Relaxed structures from a DFT study of the reaction Si2H6(g) + H* → Si2H5* + H2(g) (exchange with a surface group; the molecule's Si atom gives one of its own H atoms to the leaving group, and takes the surface's) at a surface Ge atom next to Ge on H-covered Si(001)-2×1

They can include metastable forms and reference structures, such as a clean host or a free molecule. Learned potentials proposed many of the starting structures, and made any amorphous part.

A slab (Ge2H54Si112), relaxed in r2SCAN+rVV10 with the first 64 atoms held:
168
Lattice="15.3748 0 0 0 15.3748 0 0 0 30" pbc="T T F"
H 1.922 0.789 6
H 5.766 0.789 6
H 9.609 0.789 6
H 13.453 0.789 6
H 1.922 3.055 6
H 5.766 3.055 6
H 9.609 3.055 6
H 13.453 3.055 6
H 1.922 4.633 6
H 5.766 4.633 6
H 9.609 4.633 6
H 13.453 4.633 6
H 1.922 6.899 6
H 5.766 6.899 6
H 9.609 6.899 6
H 13.453 6.899 6
H 1.922 8.476 6
H 5.766 8.476 6
H 9.609 8.476 6
H 13.453 8.476 6
H 1.922 10.742 6
H 5.766 10.742 6
H 9.609 10.742 6
H 13.453 10.742 6
H 1.922 12.32 6
H 5.766 12.32 6
H 9.609 12.32 6
H 13.453 12.32 6
H 1.922 14.586 6
H 5.766 14.586 6
H 9.609 14.586 6
H 13.453 14.586 6
Si 1.922 1.922 6.968
Si 5.766 1.922 6.968
Si 9.609 1.922 6.968
Si 13.453 1.922 6.968
Si 1.922 5.766 6.968
Si 5.766 5.766 6.968
Si 9.609 5.766 6.968
Si 13.453 5.766 6.968
Si 1.922 9.609 6.968
Si 5.766 9.609 6.968
Si 9.609 9.609 6.968
Si 13.453 9.609 6.968
Si 1.922 13.453 6.968
Si 5.766 13.453 6.968
Si 9.609 13.453 6.968
Si 13.453 13.453 6.968
Si 0 1.922 8.327
Si 3.844 1.922 8.327
Si 7.687 1.922 8.327
Si 11.531 1.922 8.327
Si 0 5.766 8.327
Si 3.844 5.766 8.327
Si 7.687 5.766 8.327
Si 11.531 5.766 8.327
Si 0 9.609 8.327
Si 3.844 9.609 8.327
Si 7.687 9.609 8.327
Si 11.531 9.609 8.327
Si 0 13.453 8.327
Si 3.844 13.453 8.327
Si 7.687 13.453 8.327
Si 11.531 13.453 8.327
Si 3.878 0 9.685
Si 7.652 0 9.684
Si 11.563 -0.001 9.681
Si 15.344 -0.001 9.681
Si 3.877 3.843 9.685
Si 7.654 3.844 9.686
Si 11.562 3.843 9.684
Si 15.344 3.843 9.682
Si 3.88 7.687 9.686
Si 7.655 7.687 9.688
Si 11.561 7.688 9.684
Si 15.343 7.688 9.683
Si 3.876 11.532 9.683
Si 7.654 11.531 9.684
Si 11.563 11.531 9.683
Si 15.343 11.532 9.682
Si 1.923 -0.001 10.957
Si 9.608 0 10.954
Si 1.923 3.843 10.96
Si 9.608 3.845 10.962
Si 1.923 7.688 10.958
Si 9.609 7.688 10.965
Si 1.922 11.531 10.958
Si 9.609 11.53 10.959
Si 5.765 0.003 11.13
Si 5.764 3.841 11.129
Si 13.454 3.842 11.119
Si 5.768 7.684 11.134
Si 13.451 7.692 11.121
Si 5.764 11.533 11.125
Si 13.454 11.533 11.121
Si 13.454 15.37 11.117
Si 1.923 1.92 12.274
Si 9.608 1.919 12.273
Si 1.923 5.767 12.274
Si 9.608 5.765 12.282
Si 1.922 9.609 12.273
Si 9.609 9.612 12.281
Si 1.922 13.453 12.273
Si 9.609 13.454 12.272
Si 5.765 1.924 12.538
Si 13.454 1.915 12.513
Si 5.763 5.758 12.538
Si 13.455 5.767 12.513
Si 5.763 9.613 12.529
Si 13.455 9.615 12.523
Si 5.765 13.455 12.529
Si 13.454 13.453 12.523
Si 0.101 1.914 13.756
Si 3.73 1.919 13.777
Si 7.8 1.914 13.775
Si 11.43 1.909 13.754
Si 7.795 5.743 13.777
Si 11.436 5.747 13.756
Si 0.102 5.771 13.757
Si 3.73 5.766 13.778
Si 0.109 9.611 13.765
Si 3.732 9.609 13.769
Si 7.793 9.634 13.768
Si 11.43 9.636 13.764
Si 0.108 13.452 13.765
Si 3.733 13.453 13.769
Si 7.798 13.46 13.766
Si 11.424 13.458 13.762
Si 0.711 -0.001 14.985
Si 10.819 -0.001 14.985
Si 0.684 3.843 14.97
Si 3.084 3.842 14.974
Si 8.447 3.829 14.977
Si 10.846 3.829 14.973
Si 0.712 7.688 14.984
Si 3.12 7.69 14.992
Ge 8.371 7.691 15.036
Ge 10.861 7.688 15.029
Si 0.716 11.531 14.986
Si 3.124 11.531 14.988
Si 8.407 11.546 14.991
Si 10.816 11.546 14.989
Si 3.119 15.372 14.993
Si 8.412 15.372 14.992
H 5.758 2.13 16.297
H 5.765 5.531 16.305
H 0.171 0.001 16.377
H 11.362 0.002 16.376
H 0.155 3.842 16.366
H 3.558 3.84 16.391
H 7.969 3.831 16.393
H 11.378 3.83 16.369
H 0.172 7.686 16.377
H 3.65 7.697 16.387
H 0.178 11.531 16.379
H 3.659 11.532 16.382
H 7.87 11.545 16.384
H 11.356 11.546 16.381
H 3.649 15.366 16.388
H 7.88 15.365 16.387
H 7.818 7.697 16.468
H 11.425 7.687 16.457
Si 5.767 2.653 17.691
Si 5.756 5.002 17.696
H 4.568 2.121 18.389
H 6.981 2.132 18.37
H 4.541 5.521 18.378
H 6.955 5.531 18.397

A slab (Ge2H54Si112), relaxed in r2SCAN+rVV10 with the first 64 atoms held:
168
Lattice="15.3748 0 0 0 15.3748 0 0 0 30" pbc="T T F"
H 1.922 0.789 6
H 5.766 0.789 6
H 9.609 0.789 6
H 13.453 0.789 6
H 1.922 3.055 6
H 5.766 3.055 6
H 9.609 3.055 6
H 13.453 3.055 6
H 1.922 4.633 6
H 5.766 4.633 6
H 9.609 4.633 6
H 13.453 4.633 6
H 1.922 6.899 6
H 5.766 6.899 6
H 9.609 6.899 6
H 13.453 6.899 6
H 1.922 8.476 6
H 5.766 8.476 6
H 9.609 8.476 6
H 13.453 8.476 6
H 1.922 10.742 6
H 5.766 10.742 6
H 9.609 10.742 6
H 13.453 10.742 6
H 1.922 12.32 6
H 5.766 12.32 6
H 9.609 12.32 6
H 13.453 12.32 6
H 1.922 14.586 6
H 5.766 14.586 6
H 9.609 14.586 6
H 13.453 14.586 6
Si 1.922 1.922 6.968
Si 5.766 1.922 6.968
Si 9.609 1.922 6.968
Si 13.453 1.922 6.968
Si 1.922 5.766 6.968
Si 5.766 5.766 6.968
Si 9.609 5.766 6.968
Si 13.453 5.766 6.968
Si 1.922 9.609 6.968
Si 5.766 9.609 6.968
Si 9.609 9.609 6.968
Si 13.453 9.609 6.968
Si 1.922 13.453 6.968
Si 5.766 13.453 6.968
Si 9.609 13.453 6.968
Si 13.453 13.453 6.968
Si 0 1.922 8.327
Si 3.844 1.922 8.327
Si 7.687 1.922 8.327
Si 11.531 1.922 8.327
Si 0 5.766 8.327
Si 3.844 5.766 8.327
Si 7.687 5.766 8.327
Si 11.531 5.766 8.327
Si 0 9.609 8.327
Si 3.844 9.609 8.327
Si 7.687 9.609 8.327
Si 11.531 9.609 8.327
Si 0 13.453 8.327
Si 3.844 13.453 8.327
Si 7.687 13.453 8.327
Si 11.531 13.453 8.327
Si 3.876 0 9.683
Si 7.655 0 9.682
Si 11.564 0 9.683
Si 15.34 0.001 9.681
Si 3.876 3.843 9.682
Si 7.656 3.843 9.683
Si 11.563 3.843 9.684
Si 15.341 3.842 9.681
Si 3.878 7.688 9.686
Si 7.657 7.688 9.687
Si 11.562 7.688 9.687
Si 15.342 7.688 9.686
Si 3.876 11.531 9.684
Si 7.655 11.53 9.685
Si 11.563 11.53 9.685
Si 15.344 11.531 9.683
Si 1.92 0.002 10.953
Si 9.609 0 10.955
Si 1.92 3.841 10.953
Si 9.609 3.845 10.96
Si 1.923 7.69 10.961
Si 9.609 7.689 10.968
Si 1.923 11.528 10.96
Si 9.609 11.529 10.961
Si 5.766 0.001 11.122
Si 13.453 0 11.123
Si 5.765 3.841 11.121
Si 13.454 3.841 11.121
Si 5.768 7.69 11.131
Si 13.452 7.688 11.129
Si 5.764 11.53 11.125
Si 13.455 11.533 11.123
Si 1.921 1.922 12.273
Si 9.609 1.92 12.272
Si 1.917 5.762 12.266
Si 9.609 5.764 12.282
Si 1.927 9.609 12.285
Si 9.608 9.612 12.286
Si 1.917 13.456 12.266
Si 9.609 13.454 12.272
Si 5.765 1.921 12.525
Si 13.453 1.921 12.526
Si 5.766 5.76 12.523
Si 13.455 5.76 12.523
Si 5.764 9.613 12.535
Si 13.458 9.615 12.528
Si 5.768 13.455 12.522
Si 13.453 13.455 12.525
Si 0.109 1.921 13.766
Si 3.734 1.921 13.766
Si 7.796 1.916 13.764
Si 11.422 1.916 13.764
Si 7.791 5.741 13.769
Si 11.429 5.739 13.765
Si 0.108 5.762 13.763
Si 3.732 5.758 13.752
Si 0.111 9.611 13.775
Si 3.739 9.609 13.787
Si 7.791 9.635 13.777
Si 11.43 9.635 13.767
Si 0.108 13.454 13.764
Si 3.732 13.46 13.751
Si 7.797 13.459 13.765
Si 11.422 13.46 13.764
Si 0.718 0 14.985
Si 3.126 -0.001 14.983
Si 8.405 0 14.986
Si 10.813 0 14.986
Si 0.718 3.843 14.985
Si 3.126 3.844 14.983
Si 8.405 3.828 14.991
Si 10.814 3.829 14.99
Si 0.713 7.682 14.987
Si 3.12 7.67 14.978
Ge 8.371 7.685 15.034
Ge 10.86 7.687 15.029
Si 0.716 11.537 14.99
Si 3.123 11.548 14.976
Si 8.408 11.549 14.995
Si 10.816 11.547 14.99
H 7.868 0 16.379
H 11.351 0 16.379
H 0.182 3.844 16.379
H 7.868 3.828 16.384
H 11.353 3.83 16.382
H 3.664 3.851 16.376
H 3.655 7.613 16.37
H 0.181 7.673 16.382
H 0.186 11.545 16.386
H 11.356 11.548 16.382
H 3.669 11.606 16.364
H 7.876 11.555 16.39
H 0.183 15.373 16.379
H 3.665 15.367 16.375
H 7.825 7.677 16.469
H 11.42 7.686 16.459
H 5.614 9.674 16.538
H 2.194 9.544 17.581
Si 5.372 9.356 17.971
H 5.629 7.908 18.179
Si 3.187 9.887 18.633
H 6.345 10.126 18.79
H 3.061 11.335 18.938
H 2.85 9.117 19.86

A slab (Ge2H54Si112), relaxed in r2SCAN+rVV10 with the first 64 atoms held:
168
Lattice="15.3748 0 0 0 15.3748 0 0 0 30" pbc="T T F"
H 1.922 0.789 6
H 5.766 0.789 6
H 9.609 0.789 6
H 13.453 0.789 6
H 1.922 3.055 6
H 5.766 3.055 6
H 9.609 3.055 6
H 13.453 3.055 6
H 1.922 4.633 6
H 5.766 4.633 6
H 9.609 4.633 6
H 13.453 4.633 6
H 1.922 6.899 6
H 5.766 6.899 6
H 9.609 6.899 6
H 13.453 6.899 6
H 1.922 8.476 6
H 5.766 8.476 6
H 9.609 8.476 6
H 13.453 8.476 6
H 1.922 10.742 6
H 5.766 10.742 6
H 9.609 10.742 6
H 13.453 10.742 6
H 1.922 12.32 6
H 5.766 12.32 6
H 9.609 12.32 6
H 13.453 12.32 6
H 1.922 14.586 6
H 5.766 14.586 6
H 9.609 14.586 6
H 13.453 14.586 6
Si 1.922 1.922 6.968
Si 5.766 1.922 6.968
Si 9.609 1.922 6.968
Si 13.453 1.922 6.968
Si 1.922 5.766 6.968
Si 5.766 5.766 6.968
Si 9.609 5.766 6.968
Si 13.453 5.766 6.968
Si 1.922 9.609 6.968
Si 5.766 9.609 6.968
Si 9.609 9.609 6.968
Si 13.453 9.609 6.968
Si 1.922 13.453 6.968
Si 5.766 13.453 6.968
Si 9.609 13.453 6.968
Si 13.453 13.453 6.968
Si 0 1.922 8.327
Si 3.844 1.922 8.327
Si 7.687 1.922 8.327
Si 11.531 1.922 8.327
Si 0 5.766 8.327
Si 3.844 5.766 8.327
Si 7.687 5.766 8.327
Si 11.531 5.766 8.327
Si 0 9.609 8.327
Si 3.844 9.609 8.327
Si 7.687 9.609 8.327
Si 11.531 9.609 8.327
Si 0 13.453 8.327
Si 3.844 13.453 8.327
Si 7.687 13.453 8.327
Si 11.531 13.453 8.327
Si 3.876 0 9.684
Si 7.654 0 9.683
Si 11.565 0 9.683
Si 15.342 0 9.684
Si 3.875 3.843 9.683
Si 7.655 3.843 9.683
Si 11.564 3.843 9.684
Si 15.343 3.843 9.683
Si 3.878 7.687 9.685
Si 7.657 7.687 9.687
Si 11.562 7.687 9.687
Si 15.341 7.687 9.685
Si 3.875 11.532 9.683
Si 7.654 11.531 9.683
Si 11.564 11.531 9.684
Si 15.343 11.532 9.683
Si 1.922 0 10.958
Si 9.609 0 10.955
Si 1.922 3.843 10.958
Si 9.609 3.843 10.958
Si 1.922 7.687 10.958
Si 9.609 7.687 10.968
Si 1.922 11.531 10.958
Si 9.609 11.532 10.958
Si 5.765 0 11.125
Si 13.454 0 11.125
Si 5.764 3.841 11.123
Si 13.455 3.841 11.123
Si 5.768 7.687 11.129
Si 13.451 7.687 11.129
Si 5.764 11.534 11.123
Si 13.455 11.534 11.123
Si 1.922 1.922 12.274
Si 9.609 1.92 12.272
Si 1.922 5.765 12.274
Si 9.609 5.76 12.28
Si 1.922 9.609 12.274
Si 9.609 9.614 12.28
Si 1.922 13.453 12.274
Si 9.609 13.454 12.272
Si 5.765 1.921 12.527
Si 13.454 1.921 12.527
Si 5.763 5.76 12.526
Si 13.456 5.76 12.526
Si 5.763 9.615 12.526
Si 13.456 9.615 12.526
Si 5.765 13.454 12.527
Si 13.454 13.454 12.527
Si 0.109 1.921 13.767
Si 3.734 1.922 13.767
Si 7.797 1.917 13.765
Si 11.421 1.916 13.764
Si 7.791 5.736 13.765
Si 11.427 5.736 13.765
Si 0.11 5.764 13.768
Si 3.734 5.764 13.768
Si 0.11 9.61 13.768
Si 3.734 9.61 13.768
Si 7.791 9.638 13.766
Si 11.428 9.638 13.765
Si 0.109 13.453 13.767
Si 3.734 13.453 13.767
Si 7.797 13.458 13.764
Si 11.421 13.458 13.765
Si 0.718 0 14.987
Si 3.126 0 14.987
Si 8.405 0 14.985
Si 10.813 0 14.986
Si 0.718 3.843 14.988
Si 3.126 3.843 14.988
Si 8.405 3.828 14.995
Si 10.814 3.827 14.994
Si 0.717 7.687 14.986
Si 3.127 7.687 14.987
Ge 8.363 7.687 15.022
Ge 10.856 7.688 15.021
Si 0.718 11.532 14.988
Si 3.126 11.532 14.988
Si 8.405 11.548 14.994
Si 10.814 11.547 14.995
H 0.182 0 16.381
H 3.661 0 16.381
H 7.868 -0.001 16.379
H 11.351 0 16.379
H 0.182 3.843 16.381
H 3.662 3.843 16.381
H 7.861 3.824 16.385
H 11.359 3.823 16.384
H 0.182 7.687 16.38
H 3.662 7.688 16.38
H 7.782 7.687 16.444
H 11.438 7.687 16.443
H 0.182 11.531 16.381
H 3.662 11.532 16.381
H 7.86 11.552 16.384
H 11.358 11.55 16.385
H 9.707 5.845 17.643
H 9.511 9.528 17.653
H 7.779 6.497 18.936
Si 9.26 6.57 18.86
Si 9.976 8.798 18.86
H 11.459 8.87 18.914
H 9.825 5.879 20.048
H 9.429 9.483 20.06

A slab (Ge2H52Si112), relaxed in r2SCAN+rVV10 with the first 64 atoms held:
166
Lattice="15.3748 0 0 0 15.3748 0 0 0 30" pbc="T T F"
H 1.922 0.789 6
H 5.766 0.789 6
H 9.609 0.789 6
H 13.453 0.789 6
H 1.922 3.055 6
H 5.766 3.055 6
H 9.609 3.055 6
H 13.453 3.055 6
H 1.922 4.633 6
H 5.766 4.633 6
H 9.609 4.633 6
H 13.453 4.633 6
H 1.922 6.899 6
H 5.766 6.899 6
H 9.609 6.899 6
H 13.453 6.899 6
H 1.922 8.476 6
H 5.766 8.476 6
H 9.609 8.476 6
H 13.453 8.476 6
H 1.922 10.742 6
H 5.766 10.742 6
H 9.609 10.742 6
H 13.453 10.742 6
H 1.922 12.32 6
H 5.766 12.32 6
H 9.609 12.32 6
H 13.453 12.32 6
H 1.922 14.586 6
H 5.766 14.586 6
H 9.609 14.586 6
H 13.453 14.586 6
Si 1.922 1.922 6.968
Si 5.766 1.922 6.968
Si 9.609 1.922 6.968
Si 13.453 1.922 6.968
Si 1.922 5.766 6.968
Si 5.766 5.766 6.968
Si 9.609 5.766 6.968
Si 13.453 5.766 6.968
Si 1.922 9.609 6.968
Si 5.766 9.609 6.968
Si 9.609 9.609 6.968
Si 13.453 9.609 6.968
Si 1.922 13.453 6.968
Si 5.766 13.453 6.968
Si 9.609 13.453 6.968
Si 13.453 13.453 6.968
Si 0 1.922 8.327
Si 3.844 1.922 8.327
Si 7.687 1.922 8.327
Si 11.531 1.922 8.327
Si 0 5.766 8.327
Si 3.844 5.766 8.327
Si 7.687 5.766 8.327
Si 11.531 5.766 8.327
Si 0 9.609 8.327
Si 3.844 9.609 8.327
Si 7.687 9.609 8.327
Si 11.531 9.609 8.327
Si 0 13.453 8.327
Si 3.844 13.453 8.327
Si 7.687 13.453 8.327
Si 11.531 13.453 8.327
Si 3.876 0 9.683
Si 7.653 0 9.683
Si 11.564 -0.001 9.682
Si 15.342 -0.001 9.682
Si 3.875 3.843 9.684
Si 7.654 3.844 9.685
Si 11.561 3.844 9.685
Si 15.342 3.844 9.684
Si 3.878 7.686 9.685
Si 7.655 7.687 9.687
Si 11.563 7.686 9.685
Si 15.342 7.687 9.686
Si 3.876 11.532 9.682
Si 7.656 11.531 9.683
Si 11.567 11.532 9.681
Si 15.344 11.531 9.683
Si 9.609 0.001 10.954
Si 1.921 3.843 10.959
Si 9.607 3.849 10.963
Si 1.924 7.685 10.961
Si 9.61 7.687 10.963
Si 1.923 11.529 10.959
Si 9.614 11.536 10.953
Si 1.921 15.373 10.957
Si 5.764 0 11.125
Si 5.763 3.843 11.126
Si 13.452 3.843 11.124
Si 5.766 7.684 11.13
Si 13.451 7.688 11.127
Si 5.764 11.533 11.122
Si 13.455 11.532 11.124
Si 13.453 15.373 11.122
Si 1.919 1.919 12.272
Si 9.609 1.921 12.27
Si 1.923 5.763 12.28
Si 9.604 5.769 12.288
Si 1.925 9.608 12.276
Si 9.619 9.616 12.267
Si 1.922 13.451 12.274
Si 9.609 13.456 12.271
Si 5.762 1.921 12.527
Si 13.451 1.918 12.522
Si 5.761 5.76 12.535
Si 13.451 5.764 12.526
Si 5.765 9.613 12.522
Si 13.456 9.613 12.527
Si 5.764 13.454 12.526
Si 13.453 13.453 12.526
Si 7.803 9.631 13.74
Si 0.104 1.917 13.762
Si 3.73 1.918 13.766
Si 7.796 1.915 13.762
Si 11.422 1.914 13.761
Si 11.424 5.745 13.77
Si 0.105 5.765 13.767
Si 3.733 5.758 13.782
Si 7.788 5.751 13.779
Si 0.111 9.609 13.768
Si 3.738 9.608 13.771
Si 11.426 9.635 13.766
Si 0.109 13.451 13.767
Si 3.734 13.451 13.768
Si 7.796 13.458 13.764
Si 11.422 13.459 13.764
Si 8.405 0 14.986
Si 10.812 0 14.986
Si 0.703 3.839 14.982
Si 3.108 3.832 14.991
Si 8.412 3.828 14.985
Si 10.818 3.827 14.986
Si 0.715 7.686 14.988
Si 3.124 7.687 14.99
Ge 10.844 7.692 15.037
Si 0.719 11.53 14.988
Si 3.128 11.53 14.99
Si 8.403 11.538 14.98
Si 10.81 11.546 14.988
Si 0.716 15.373 14.986
Si 3.124 15.373 14.987
Ge 8.346 7.704 15.056
H 0.179 -0.001 16.379
H 3.659 0.001 16.381
H 7.867 0.001 16.378
H 11.35 0.002 16.379
H 0.168 3.837 16.375
H 3.617 3.809 16.392
H 7.894 3.807 16.384
H 11.353 3.827 16.38
H 0.18 7.687 16.382
H 3.652 7.696 16.388
H 0.183 11.53 16.381
H 3.663 11.531 16.383
H 7.863 11.529 16.372
H 11.346 11.544 16.382
H 5.561 5.402 16.533
H 11.403 7.696 16.468
H 6.312 9.085 17.014
Si 7.272 7.956 17.172
Si 6.085 6.034 17.772
H 8.254 8.34 18.221
H 6.967 5.061 18.465
H 4.939 6.363 18.658
